Relaxed structures: amorphous SiO2/HfO2 with an oxide layer of 50% Nb and 50% Pa

Each slab has the added oxide between SiO2 below and HfO2 above. Learned potentials melted, quenched and relaxed it. DFT then relaxed only its middle, for up to 12 steps.

A slab (Hf24Nb4O116Pa4Si24), relaxed in r2SCAN:
172
Lattice="10.5 0 0 0 10.5 0 0 0 30" pbc="T T F"
O 7.79 6.24 5.391
O 4.939 6.402 5.443
O 10.41 6.859 5.382
O 6.233 4.165 5.617
O 9.533 4.225 5.722
O 2.525 7.428 5.766
O 0.733 9.463 5.753
O 2.498 0.951 5.932
Si 6.339 5.727 5.947
O 10.414 1.648 6.038
O 7.831 2.153 6.013
Si 9.263 5.832 5.974
Si 0.988 7.881 6.102
O 5.089 1.95 6.176
Si 1.001 0.464 6.38
Si 9.294 2.764 6.447
Si 6.422 2.822 6.484
Si 3.802 6.824 6.559
Si 3.625 1.691 6.843
O 2.949 3.075 7.33
O 4.55 7.909 7.524
O 3.467 5.588 7.592
O 6.349 5.993 7.553
O 9.305 6.053 7.598
O 0.857 7.606 7.704
O 1.061 4.887 7.941
O 0.977 0.293 7.985
O 7.126 8.416 8.028
O 3.947 0.714 8.077
O 9.174 3.035 8.071
O 6.599 3.22 8.071
Si 2.572 4.368 8.204
Si 0.24 6.236 8.334
Si 5.906 7.375 8.259
O 9.079 9.995 8.717
O 6.504 0.295 8.822
Si 7.905 3.385 9.048
Si 7.565 9.588 9.047
Si 0.046 10.44 9.238
Si 4.987 0.601 9.325
O 2.8 3.934 9.72
O 0.168 6.307 9.949
O 5.842 7.166 9.889
O 0.065 1.298 10.1
O 7.28 4.472 10.087
O 4.383 9.795 10.082
O 0.633 9.271 10.172
O 5.151 1.889 10.338
O 8.164 2.232 10.276
O 10.206 3.844 10.629
O 7.4 9.159 10.592
Si 9.697 2.34 10.924
Si 0.225 5.268 11.21
Si 6.506 7.933 11.186
Si 2.856 3.986 11.333
Pa 6.141 3.341 11.603
Si 4.016 9.341 11.588
O 4.361 4.45 11.698
O 2.602 8.537 11.739
Si 1.086 9.178 11.72
O 1.736 5.058 11.778
O 2.54 2.54 12.026
O 7.566 7.19 12.142
O 5.254 8.44 12.105
O 1.269 0.186 12.293
O 3.873 0.242 12.401
O 9.858 5.802 12.437
O 9.771 2.039 12.5
O 10.459 8.413 12.582
Si 2.522 1.085 12.735
O 7.804 3.619 12.701
Nb 9.068 7.267 13.378
Si 8.586 2.433 13.548
O 7.586 1.167 13.669
O 5.489 3.26 13.939
O 2.506 1.141 14.359
O 8.019 6.006 14.481
O 8.185 8.8 14.461
O 5.333 0.013 14.872
O 9.058 3.096 14.917
O 10.281 7.012 15.08
Nb 7.479 10.376 15.242
Nb 3.817 0.609 15.628
Nb 5.519 3.403 15.729
O 8.977 0.694 15.993
O 4.612 5.048 16.084
O 6.746 1.969 16.222
O 4.073 2.327 16.352
Pa 8.432 6.223 16.431
O 3.468 7.251 16.543
Pa 1.302 7.603 16.618
O 6.347 6.995 16.659
O 0.426 9.453 16.676
Hf 8.548 2.584 16.768
O 7.043 4.331 16.876
Si 4.847 6.461 16.875
O 6.835 9.797 16.896
O 3.154 9.936 16.869
O 9.759 4.487 16.994
O 10.081 7.215 17.664
O 8.481 0.862 18.502
O 1.601 5.888 18.532
O 4.817 5.973 18.495
Pa 10.176 9.918 18.626
O 1.471 0.626 18.701
O 4.917 0.691 18.665
O 8.299 5.883 18.732
O 1.671 8.518 18.699
O 1.478 3.405 18.82
O 8.44 3.357 18.825
O 4.92 3.472 18.833
O 4.939 8.664 18.817
O 8.329 8.719 18.845
Hf 6.599 9.932 18.879
Hf 10.281 4.686 18.961
Hf 3.267 9.97 18.995
Hf 3.17 4.609 19.143
Hf 6.683 4.603 19.075
Hf 1.422 1.976 20.284
Hf 4.959 1.983 20.262
Hf 8.462 1.967 20.309
Hf 1.465 7.243 20.28
Hf 4.94 7.326 20.302
Hf 8.425 7.299 20.274
O 10.169 0.834 20.437
O 6.724 0.862 20.423
O 10.225 6.12 20.408
O 3.204 0.886 20.51
O 3.218 6.078 20.523
O 6.585 6.097 20.455
O 10.25 8.614 20.63
O 6.711 3.385 20.725
O 10.198 3.391 20.696
O 6.669 8.622 20.733
O 3.181 8.65 20.728
O 3.184 3.389 20.751
O 1.446 2.241 22.394
O 4.944 2.24 22.394
O 8.445 2.24 22.395
O 1.443 7.49 22.395
O 4.946 7.491 22.397
O 8.445 7.491 22.397
O 1.449 4.766 22.587
O 4.945 4.765 22.591
O 8.446 4.764 22.594
O 1.446 10.016 22.59
O 4.948 10.015 22.59
O 8.445 10.014 22.595
Hf 3.196 3.651 22.879
Hf 6.694 3.652 22.879
Hf 10.197 3.652 22.878
Hf 3.196 8.903 22.879
Hf 6.695 8.901 22.884
Hf 10.196 8.901 22.882
Hf 1.447 0.988 23.977
Hf 4.947 0.986 23.977
Hf 8.446 0.987 23.979
Hf 1.447 6.236 23.977
Hf 4.945 6.236 23.98
Hf 8.447 6.236 23.98
O 6.692 2.279 24.35
O 10.197 2.278 24.348
O 3.192 7.53 24.349
O 3.196 2.28 24.35
O 3.197 5.089 24.406
O 6.694 5.09 24.404
O 10.199 5.087 24.403
O 6.695 7.529 24.355
O 10.196 7.526 24.352
O 3.197 10.34 24.404
O 6.695 10.339 24.409
O 10.197 10.339 24.404

A slab (Hf24Nb4O116Pa4Si24), relaxed in r2SCAN:
172
Lattice="10.5 0 0 0 10.5 0 0 0 30" pbc="T T F"
O 8.519 3.264 5.439
O 7.074 5.351 5.369
O 4.987 6.878 5.529
O 9.658 9.838 5.56
O 0.181 1.954 5.708
O 0.359 4.674 5.72
O 10.15 7.222 5.731
O 5.812 2.971 5.807
O 3.707 4.437 5.843
O 2.232 6.563 5.798
O 7.643 7.976 5.809
Si 7.146 3.866 6.037
Si 6.57 6.749 6.019
Si 9.993 3.36 6.131
Si 3.713 6.039 6.191
Si 9.18 8.419 6.236
Si 0.732 6.16 6.3
Si 0.029 0.477 6.359
O 3.584 1.677 6.451
Si 4.358 3.107 6.54
O 1.559 10.446 6.568
Si 2.772 0.63 7.41
O 6.54 6.491 7.607
O 9.819 3.483 7.742
O 7.267 3.893 7.662
O 9.779 0.637 7.804
O 3.912 6.239 7.795
O 0.684 6.24 7.93
O 9.44 8.628 7.855
O 3.672 9.899 8.012
O 4.418 3.445 8.111
O 2.139 1.494 8.638
Si 8.556 4.02 8.617
Si 5.299 6.483 8.619
O 8.817 5.601 8.94
Si 9.726 9.904 8.88
O 5.269 7.98 9.211
Si 10.343 6.05 9.264
Si 4.215 9.181 9.322
Si 4.498 4.021 9.634
O 0.65 10.068 9.631
O 5.508 5.297 9.686
O 8.429 10.002 9.844
O 8.269 3.201 9.996
O 0.478 4.748 10.022
Si 1.312 1.117 10.085
O 3.083 4.673 10.08
O 10.404 7.419 10.133
O 2.939 8.558 10.114
O 4.941 10.319 10.226
O 10.305 1.714 10.431
O 4.937 2.989 10.817
Si 1.765 4.143 10.806
O 1.907 2.539 10.964
Si 9.114 2.481 11.181
O 2.084 0.226 11.45
Si 8.248 10.091 11.445
Si 2.568 9.131 11.563
Si 10.365 7.812 11.707
Si 5.294 10.107 11.793
O 8.351 1.185 11.892
O 6.8 9.51 11.937
O 9.36 9.046 12.048
O 1.379 8.238 12.213
O 9.544 3.679 12.266
O 1.505 4.778 12.296
Si 4.924 2.568 12.383
O 9.869 6.423 12.374
O 4.014 9.231 12.378
O 5.368 1.025 12.528
Si 10.461 4.966 12.801
O 3.487 2.598 13.163
O 5.896 3.463 13.332
Pa 1.81 1.399 13.577
O 0.066 0.319 13.966
O 0.709 2.867 14.28
O 3.917 5.12 14.336
O 0.05 5.198 14.42
O 2.463 9.853 14.681
O 8.455 2.209 14.921
Nb 5.427 4.001 15.122
O 9.033 8.518 15.486
Pa 9.259 0.3 15.611
Pa 9.618 3.67 15.747
O 6.973 4.561 15.686
Pa 2.509 5.608 15.681
O 2.514 1.877 15.793
O 3.48 7.471 15.896
O 5.206 2.294 16.008
O 1.052 7.303 16.347
Nb 2.48 9.036 16.269
O 8.876 5.862 16.52
O 10.237 1.921 16.612
O 4.202 4.738 16.756
Nb 9.685 7.45 16.782
O 1.01 4.521 16.89
O 0.774 9.85 16.885
O 7.778 0.031 16.952
Nb 3.749 1.709 17.018
O 3.95 10.238 16.953
O 3.229 3.014 18.373
O 9.381 8.622 18.399
O 9.418 3.616 18.551
O 2.588 8.66 18.552
O 6.154 3.569 18.682
O 2.546 5.811 18.718
O 6.102 6.061 18.747
O 5.987 8.821 18.711
O 2.527 0.722 18.765
O 5.823 0.862 18.76
O 9.644 6.145 18.797
O 9.549 0.656 18.913
Hf 4.438 4.75 18.901
Hf 0.699 4.829 18.907
Hf 7.63 10.104 18.907
Hf 0.784 10.055 18.957
Hf 7.769 4.774 19.068
Hf 4.296 9.901 19.099
O 0.914 3.283 20.147
Hf 9.559 2.173 20.201
Hf 2.544 7.305 20.189
Hf 6.045 7.434 20.229
Hf 2.639 2.131 20.258
Hf 6.043 2.224 20.255
Hf 9.509 7.497 20.287
O 0.758 8.566 20.33
O 7.811 8.604 20.426
O 4.312 3.378 20.519
O 7.844 3.36 20.523
O 4.236 8.509 20.541
O 7.717 0.847 20.627
O 4.294 6.037 20.622
O 0.842 0.828 20.7
O 4.253 0.768 20.717
O 0.831 6.031 20.689
O 7.824 6.053 20.684
O 2.546 1.95 22.355
O 6.051 1.947 22.355
O 9.549 1.95 22.358
O 2.545 7.201 22.357
O 6.05 7.197 22.352
O 9.551 7.198 22.352
O 6.049 4.67 22.545
O 6.05 9.919 22.548
O 9.548 9.921 22.549
O 2.549 4.671 22.552
O 9.55 4.67 22.554
O 2.548 9.922 22.554
Hf 0.797 0.536 22.841
Hf 4.3 0.534 22.838
Hf 7.799 0.536 22.839
Hf 0.8 5.786 22.841
Hf 4.299 5.785 22.837
Hf 7.8 5.784 22.835
Hf 2.549 3.198 23.941
Hf 6.049 3.199 23.938
Hf 9.548 3.199 23.945
Hf 2.548 8.449 23.942
Hf 6.049 8.447 23.938
Hf 9.548 8.448 23.939
O 0.799 1.904 24.316
O 4.298 1.902 24.31
O 7.799 1.904 24.315
O 0.797 7.154 24.315
O 4.301 7.151 24.311
O 7.8 7.153 24.308
O 0.799 4.347 24.368
O 4.3 4.344 24.363
O 7.795 4.346 24.365
O 0.796 9.596 24.366
O 4.3 9.593 24.365
O 7.798 9.595 24.366

A slab (Hf24Nb4O116Pa4Si24), relaxed in r2SCAN:
172
Lattice="10.5 0 0 0 10.5 0 0 0 30" pbc="T T F"
O 1.726 0.815 5.379
O 8.563 4.352 5.432
O 8.873 7.211 5.512
O 9.904 9.843 5.5
O 4.494 1.259 5.578
O 7.326 1.817 5.703
O 9.898 2.016 5.737
O 2.766 3.223 5.76
Si 0.227 0.651 6.041
O 5.592 3.574 5.984
O 6.58 5.995 6.041
Si 2.967 1.622 6.071
Si 8.563 2.838 6.118
Si 8.208 5.837 6.088
Si 5.797 2.002 6.245
O 1.761 5.754 6.265
Si 9.53 8.482 6.327
Si 2.728 4.519 6.714
Si 5.654 4.928 6.849
O 0.451 7.987 6.881
O 4.114 5.325 6.975
Si 1.43 6.865 7.416
O 8.553 8.902 7.541
O 0.432 0.506 7.657
O 2.876 1.287 7.665
O 8.455 3.114 7.732
O 8.64 5.703 7.659
O 5.712 1.647 7.816
O 2.737 7.598 8.046
O 4.449 9.635 7.983
O 2.188 3.916 8.129
O 6.353 4.644 8.296
Si 7.969 4.474 8.506
Si 1.719 0.686 8.64
Si 5.357 0.309 8.687
O 0.811 6.047 8.668
Si 3.418 8.758 8.864
Si 8.082 9.222 9.038
O 6.681 10.021 8.959
O 2.258 9.812 9.319
Si 1.595 4.847 9.397
O 9.225 10.17 9.724
O 0.979 1.33 9.913
O 7.802 7.935 9.972
O 8.453 4.466 10.052
O 3.996 7.936 10.132
O 4.749 0.584 10.162
O 0.547 3.989 10.246
O 2.648 5.615 10.382
Si 10.053 0.773 10.549
O 9.189 2.11 10.758
Si 9.605 3.674 10.907
Si 3.019 7.043 11.113
Si 7.163 7.958 11.478
O 6.224 9.29 11.634
Si 5.039 10.39 11.636
O 6.426 6.52 11.73
O 1.805 7.986 11.671
O 0.017 0.154 11.982
O 3.712 9.617 12.14
Nb 1.825 9.969 12.38
O 9.784 3.9 12.519
O 3.864 6.646 12.453
O 8.415 8.215 12.498
O 5.189 1.144 12.627
O 2.422 1.302 12.744
O 4.524 3.942 12.732
Nb 5.489 5.445 13.079
O 7.997 2.011 13.631
Nb 3.933 2.084 13.78
O 6.936 4.448 13.86
O 1.681 9.368 14.047
Pa 9.958 2.504 14.14
Si 8.323 8.11 14.11
O 6.994 7.204 14.337
O 1.481 6.217 14.362
Pa 2.979 7.516 14.416
Si 6.996 2.945 14.536
O 4.715 5.996 14.781
O 9.635 7.484 14.8
O 5.49 2.56 14.853
O 2.549 3.028 14.873
O 8.111 9.534 14.881
O 3.722 0.662 15.024
O 4.623 8.675 15.096
O 0.489 1.641 15.679
O 0.079 4.108 15.73
O 7.979 3.013 15.852
Si 4.55 10.107 15.92
O 6.066 0.131 16.105
Hf 6.264 6.606 16.097
Pa 0.253 6.324 16.194
Si 7.434 9.809 16.331
O 8.167 5.746 16.371
O 2.138 7.632 16.396
Nb 1.72 3.086 16.58
O 2.156 4.949 16.777
O 5.758 4.761 17.011
O 7.007 8.345 16.994
O 3.83 9.807 17.309
O 8.342 0.091 17.387
O 4.778 7.018 17.609
O 3.319 2.983 17.702
Pa 7.735 4.187 17.683
Hf 3.843 5.178 17.952
O 10.457 5.931 18.145
Hf 2.817 8.455 18.388
O 0.979 2.711 18.536
O 0.885 8.976 18.489
O 6.502 2.556 18.607
O 8.907 2.783 18.846
O 7.229 6.198 18.797
O 2.54 6.411 18.951
Hf 6.163 7.994 18.964
Hf 7.86 0.952 19.109
O 6.235 10.022 19.165
Hf 2.702 2.755 19.714
O 4.235 4.226 19.713
O 2.79 10.09 19.759
O 4.429 8.282 19.865
O 9.586 0.713 20.133
Hf 0.778 6.281 20.097
O 9.678 7.508 20.195
Hf 0.783 9.857 20.231
Hf 10.319 2.816 20.316
O 4.206 1.637 20.405
Hf 5.757 3.025 20.425
O 9.659 4.797 20.437
Hf 8.222 6.28 20.545
Hf 4.713 10.179 20.53
O 1.613 4.249 20.685
O 1.446 1.421 20.813
O 6.993 7.919 20.83
O 6.789 1.253 20.901
O 6.978 4.524 20.894
O 1.581 8.049 20.915
O 0.29 2.845 22.5
O 5.54 2.845 22.506
O 0.288 6.346 22.501
O 5.538 6.347 22.506
O 0.288 9.845 22.501
O 5.537 9.846 22.507
O 2.819 2.846 22.699
O 8.067 2.847 22.703
O 2.817 6.346 22.7
O 8.065 6.349 22.704
O 2.816 9.846 22.7
O 8.065 9.847 22.703
Hf 1.705 1.096 22.984
Hf 6.954 1.097 22.992
Hf 1.706 4.594 22.985
Hf 6.956 4.597 22.99
Hf 1.704 8.095 22.985
Hf 6.952 8.097 22.993
Hf 4.291 2.845 24.09
Hf 9.543 2.846 24.088
Hf 4.288 6.345 24.09
Hf 9.541 6.346 24.087
Hf 4.288 9.845 24.091
Hf 9.541 9.846 24.088
O 0.336 1.097 24.455
O 3.143 1.097 24.513
O 5.585 1.095 24.463
O 8.396 1.097 24.516
O 0.337 4.594 24.455
O 3.145 4.596 24.514
O 5.585 4.595 24.46
O 8.397 4.598 24.515
O 0.336 8.096 24.458
O 3.143 8.096 24.512
O 5.584 8.096 24.465
O 8.396 8.098 24.517

A slab (Hf24Nb4O116Pa4Si24), relaxed in r2SCAN:
172
Lattice="10.5 0 0 0 10.5 0 0 0 30" pbc="T T F"
O 9.453 1.031 5.405
O 2.692 1.472 5.417
O 0.976 9.902 5.397
O 3.265 4.152 5.639
O 9.105 8.671 5.603
O 3.424 9.337 5.59
O 4.354 6.725 5.663
O 8.498 3.562 5.786
Si 9.963 10.041 5.916
O 0.69 3.065 6.035
Si 2.359 10.477 6.012
O 5.934 4.643 6.075
O 8.193 6.123 6.13
Si 9.647 2.476 6.2
Si 2.338 2.895 6.167
Si 4.397 5.188 6.278
Si 4.208 8.184 6.41
Si 7.524 4.675 6.515
Si 8.807 7.499 6.737
O 5.645 8.907 6.688
O 9.979 10.101 7.538
O 2.252 0.192 7.644
O 10.143 7.243 7.6
O 2.799 2.696 7.724
O 9.347 2.107 7.763
O 3.961 5.355 7.846
O 3.351 7.867 7.763
O 7.769 8.031 7.843
O 7.481 0.161 7.89
Si 6.704 9.219 7.873
O 7.533 4.379 8.101
Si 9.003 0.622 8.32
Si 2.952 1.328 8.588
Si 3.072 6.487 8.598
O 1.5 6.109 8.732
O 4.458 0.77 8.852
Si 0.148 6.872 9.113
O 5.862 9.19 9.293
Si 6.923 4.018 9.579
O 9.479 5.898 9.642
O 5.328 3.686 9.804
O 9.3 0.68 9.886
O 2.01 1.335 9.877
O 3.793 6.827 9.987
Si 5.237 10.491 10.068
O 8.016 2.996 10.238
O 0.513 7.809 10.43
O 7.031 5.357 10.456
O 6.564 0.729 10.71
O 2.639 3.673 10.704
Si 9.126 1.989 10.833
Si 8.409 6.079 10.816
Si 1.705 2.372 11.062
O 0.083 2.656 11.113
Si 4.244 3.863 11.062
O 7.906 7.597 11.075
O 4.272 10.343 11.361
Si 3.979 6.82 11.575
O 4.305 5.258 11.89
O 4.572 2.617 11.999
Si 1.07 8.09 11.97
O 5.299 7.64 12.137
Si 7.14 0.534 12.226
O 8.602 1.306 12.243
O 9.046 5.463 12.167
O 2.598 7.48 12.16
Si 6.899 7.941 12.301
O 0.912 9.662 12.304
O 2.073 1.628 12.457
O 7.237 9.473 12.604
Nb 4.233 1.039 13.015
O 0.18 7.334 13.185
O 6.12 1.12 13.319
Nb 0.522 0.651 13.616
O 7.427 7.032 13.569
Nb 9.177 6.301 13.877
O 4.282 9.795 14.127
O 0.011 2.355 14.444
O 3.706 1.96 14.535
O 9.87 10.01 14.514
O 1.807 0.163 14.777
O 9.127 4.662 14.771
O 3.966 5.782 15.024
O 1.131 4.723 15.119
Si 10.369 3.708 15.343
O 2.516 7.958 15.262
Pa 4.578 8.254 15.401
O 9.215 7.425 15.548
O 6.717 8.848 15.66
Pa 0.669 8.78 15.851
Pa 2.725 5.332 16.428
Pa 3.276 1.34 16.517
O 4.938 2.626 16.858
O 2.285 3.11 16.92
O 10.076 3.395 16.914
Nb 7.937 8.268 16.868
O 4.55 9.969 16.991
O 0.999 6.846 17.101
O 4.342 7.071 17.177
O 1.509 10.152 17.23
O 9.664 9.21 17.391
O 7.182 6.781 17.579
O 4.127 4.829 18.471
O 7.223 9.22 18.483
O 3.829 1.313 18.69
Hf 5.26 3.052 18.742
O 1.645 4.896 18.747
Hf 0.253 3.344 18.771
Hf 5.455 6.395 18.778
O 6.529 1.412 18.894
O 6.627 4.606 18.869
Hf 5.3 10.222 18.916
O 1.025 1.452 19.016
Hf 0.578 6.681 19.085
O 1.861 8.387 19.089
Hf 0.422 9.946 19.06
O 9.674 5.236 19.373
O 4.997 8.303 19.388
O 9.757 8.039 19.727
O 9.083 2.888 19.824
O 9.172 10.446 20.052
Hf 7.975 4.726 20.311
Hf 7.961 8.618 20.309
Hf 2.631 1.408 20.391
Hf 7.855 1.408 20.404
O 4.008 3.071 20.435
Hf 2.929 4.784 20.378
O 4.176 6.382 20.526
Hf 3.235 8.285 20.502
O 3.944 10.22 20.517
O 7.111 6.68 20.562
O 1.454 3.225 20.823
O 6.774 3.138 20.94
O 1.599 6.538 20.865
O 1.415 10.205 20.882
O 6.684 10.157 20.879
O 2.674 1.4 22.505
O 7.925 1.4 22.507
O 2.674 4.894 22.503
O 7.923 4.896 22.508
O 2.672 8.399 22.501
O 7.921 8.398 22.506
O 0.146 1.403 22.702
O 5.396 1.395 22.695
O 0.144 4.898 22.699
O 5.395 4.892 22.7
O 0.144 8.399 22.701
O 5.394 8.394 22.698
Hf 6.513 3.144 22.988
Hf 1.263 3.151 22.989
Hf 1.258 6.648 22.985
Hf 6.509 6.644 22.989
Hf 6.511 10.146 22.988
Hf 1.26 10.15 22.987
Hf 3.928 1.394 24.089
Hf 9.176 1.399 24.092
Hf 3.925 4.892 24.089
Hf 9.176 4.897 24.092
Hf 3.922 8.393 24.086
Hf 9.173 8.397 24.091
O 2.633 3.148 24.465
O 5.075 3.141 24.514
O 7.882 3.148 24.465
O 10.325 3.151 24.518
O 2.628 6.649 24.456
O 5.069 6.642 24.513
O 10.321 6.647 24.514
O 7.878 6.651 24.463
O 2.63 10.145 24.46
O 5.072 10.144 24.51
O 7.879 10.148 24.463
O 10.321 10.149 24.513

A slab (Hf24Nb4O116Pa4Si24), relaxed in r2SCAN:
172
Lattice="10.5 0 0 0 10.5 0 0 0 30" pbc="T T F"
O 9.097 1.572 5.3
O 8.231 4.339 5.388
O 7.171 6.848 5.39
O 8.261 9.441 5.445
O 0.413 10.182 5.689
Si 9.341 0.075 5.951
O 3.192 10.084 6.041
Si 8.939 3.014 6.091
O 5.529 4.785 6.06
Si 7.1 5.345 6.07
Si 7.196 8.347 6.077
O 5.653 8.899 6.095
O 5.599 0.946 6.274
O 2.897 3.779 6.513
O 10.487 3.394 6.602
Si 4.717 10.113 6.66
Si 1.708 10.411 6.672
O 1.726 1.472 7.111
O 7.702 2.66 7.115
Si 4.393 4.19 7.118
Si 1.526 3.075 7.176
Si 6.295 1.896 7.412
O 9.164 0.213 7.568
O 7.541 5.536 7.63
O 7.702 8.119 7.607
O 5.116 2.912 7.814
O 1.435 9.415 7.929
O 4.487 10.1 8.27
O 4.138 5.215 8.351
O 6.744 0.899 8.604
Si 7.386 6.855 8.573
O 1.603 3.578 8.709
Si 8.28 0.438 8.889
O 5.848 6.997 9.072
O 9.097 1.62 9.643
Si 4.98 5.747 9.607
Si 1.457 9.444 9.574
O 8.312 6.618 9.862
O 8.142 9.671 9.898
Si 4.436 10.105 9.888
O 6.028 4.578 10.081
O 0.696 0.234 10.181
O 0.719 8.122 10.165
O 2.961 9.508 10.186
Si 1.808 3.618 10.304
O 3.324 3.135 10.498
O 4.683 1.047 10.588
O 5.582 9.189 10.556
Si 10.256 1.408 10.754
O 4.024 6.302 10.766
O 0.662 2.713 10.976
O 1.792 5.01 11.122
Si 7.074 9.427 11.116
Si 4.201 2.273 11.518
Si 6.623 4.05 11.492
Si 8.226 6.676 11.485
O 7.739 2.892 11.576
Si 0.515 7.716 11.736
Si 2.894 5.954 11.884
O 7.518 8.078 11.896
O 9.778 6.661 11.953
O 7.061 0.241 12.053
O 7.317 5.431 12.119
O 9.496 1.122 12.169
O 5.347 3.26 12.165
O 1.937 7.186 12.317
Si 7.944 1.537 12.488
O 0.197 9.02 12.627
O 3.272 1.755 12.714
O 3.747 5.516 13.197
O 7.484 1.827 14.009
Si 3.212 1.389 14.285
O 2.329 0.048 14.44
Pa 0.439 9.645 14.626
O 10.204 1.216 14.742
O 4.758 1.141 14.778
O 6.617 7.5 14.796
Pa 5.109 5.987 14.861
O 2.622 2.624 15.136
O 9.042 8.706 15.091
O 6.347 4.234 15.394
O 3.901 7.606 15.359
O 1.219 7.918 15.628
Pa 6.417 1.684 15.868
O 3.517 5.363 16.245
O 7.997 0.334 16.271
Pa 7.563 8.396 16.432
Nb 9.728 1.504 16.472
O 8.277 2.899 16.552
Nb 2.567 7.275 16.697
Hf 2.656 3.654 16.804
O 8.859 6.353 16.767
O 5.769 9.844 16.796
O 0.152 10.291 16.837
Hf 7.633 4.803 16.894
O 0.566 2.75 17
O 6.125 6.29 17.003
O 4.56 2.783 17.181
O 3.055 9.354 17.2
O 1.343 5.869 17.282
Nb 4.555 9.441 18.196
Hf 10.192 6.551 18.327
O 8.985 8.45 18.291
O 3.791 7.411 18.382
O 6.731 1.618 18.488
O 9.417 1.215 18.612
O 2.006 3.819 18.703
O 9.641 4.576 18.703
O 1.13 8.07 18.659
O 4.308 0.818 18.837
O 6.946 4.583 18.761
O 6.282 8.186 18.783
Hf 0.101 9.907 18.94
O 1.437 1.008 18.995
Nb 5.192 2.599 19.109
O 4.468 4.444 19.07
Hf 5.418 6.232 19.099
Hf 0.222 2.818 19.159
O 9.096 6.585 20.123
O 3.802 9.391 20.133
Hf 7.895 1.155 20.205
Hf 7.807 8.32 20.224
Hf 8.225 4.719 20.335
Hf 2.505 7.788 20.269
Hf 2.831 0.732 20.351
Hf 2.835 4.495 20.395
O 9.137 9.903 20.368
O 3.844 2.555 20.538
O 9.08 2.856 20.521
O 1.364 6.098 20.639
O 3.926 6.322 20.583
O 6.469 2.74 20.715
O 6.658 6.306 20.718
O 1.336 9.66 20.735
O 6.657 9.954 20.747
O 1.305 2.909 20.854
O 2.473 1.031 22.398
O 7.725 1.038 22.405
O 2.475 4.535 22.399
O 7.725 4.529 22.405
O 2.475 8.033 22.403
O 7.724 8.033 22.404
O 5.197 1.034 22.594
O 10.446 1.032 22.593
O 5.197 4.532 22.597
O 10.448 4.534 22.596
O 5.198 8.032 22.598
O 10.446 8.033 22.597
Hf 1.062 2.783 22.88
Hf 6.315 2.783 22.89
Hf 1.063 6.284 22.886
Hf 6.312 6.282 22.887
Hf 1.062 9.783 22.884
Hf 6.312 9.784 22.885
Hf 3.726 1.031 23.983
Hf 8.978 1.032 23.988
Hf 3.725 4.531 23.986
Hf 8.978 4.532 23.989
Hf 3.727 8.031 23.987
Hf 8.977 8.032 23.988
O 2.432 2.784 24.353
O 4.873 2.78 24.412
O 7.683 2.786 24.367
O 10.126 2.782 24.409
O 2.432 6.283 24.36
O 4.873 6.281 24.412
O 7.683 6.284 24.36
O 10.124 6.283 24.411
O 2.432 9.787 24.358
O 4.873 9.782 24.409
O 7.682 9.786 24.358
O 10.124 9.783 24.412
